Relaxed structures: F-43m GaN(110) on F-43m GaAs(110)

3 cells of GaN(110) on 2 of GaAs(110), with [1-1-2] along [001]; the film is strained by +2.6% and +2.6% in the plane and −1.1% along its normal. The learned potential PET-MAD placed the film on the substrate, for up to three pairs of terminations. DFT then relaxed up to 6 Å on each side of the interface, with the rest of the substrate held and the rest of the film rigid, and the same atoms of each slab alone.

The strained slab of F-43m GaN(110) alone (36 Ga and 36 N atoms), relaxed in r2SCAN+rVV10:
72
Lattice="0 5.6497 0 -7.9899 0 0 0 0 30.24" pbc="T T F"
N -0.158 0.07 6.512
N -5.485 1.953 6.512
N -2.822 3.837 6.512
Ga -7.315 1.717 6.721
Ga -4.652 3.6 6.721
Ga -1.989 5.483 6.721
Ga -4.775 0.949 8.01
N -2.808 0.993 8.044
Ga -2.111 2.832 8.01
N -0.145 2.876 8.044
Ga -7.438 4.715 8.01
N -5.472 4.759 8.044
Ga -2.118 0.016 9.646
N -0.132 0.033 9.627
Ga -7.444 1.899 9.646
N -5.459 1.917 9.627
Ga -4.781 3.782 9.646
N -2.795 3.8 9.627
Ga -4.786 0.964 11.19
N -2.801 0.982 11.197
Ga -2.123 2.847 11.19
N -0.138 2.865 11.197
Ga -7.449 4.731 11.19
N -5.464 4.749 11.197
Ga -2.121 0.021 12.761
N -0.135 0.036 12.761
Ga -7.448 1.904 12.761
N -5.462 1.92 12.761
Ga -4.784 3.787 12.761
N -2.799 3.803 12.761
Ga -4.784 0.962 14.333
N -2.799 0.978 14.333
Ga -2.121 2.845 14.333
N -0.135 2.861 14.333
Ga -7.448 4.729 14.333
N -5.462 4.744 14.333
Ga -2.121 0.021 15.905
N -0.135 0.036 15.905
Ga -7.448 1.904 15.905
N -5.462 1.92 15.905
Ga -4.784 3.787 15.905
N -2.799 3.803 15.905
Ga -4.784 0.962 17.477
N -2.799 0.978 17.477
Ga -2.121 2.845 17.477
N -0.135 2.861 17.477
Ga -7.448 4.729 17.477
N -5.462 4.744 17.477
Ga -2.121 0.021 19.048
N -0.135 0.036 19.048
Ga -7.448 1.904 19.048
N -5.462 1.92 19.048
Ga -4.784 3.787 19.048
N -2.799 3.803 19.048
Ga -4.778 0.954 20.591
N -2.792 0.97 20.618
Ga -2.115 2.837 20.591
N -0.129 2.854 20.618
Ga -7.441 4.72 20.591
N -5.456 4.737 20.618
Ga -2.108 0.004 22.233
N -0.141 0.046 22.196
Ga -7.435 1.887 22.233
N -5.468 1.929 22.196
Ga -4.771 3.77 22.233
N -2.804 3.813 22.196
Ga -4.647 0.776 23.515
Ga -1.984 2.659 23.515
Ga -7.31 4.543 23.515
N -2.817 1.014 23.727
N -0.154 2.898 23.727
N -5.481 4.781 23.727
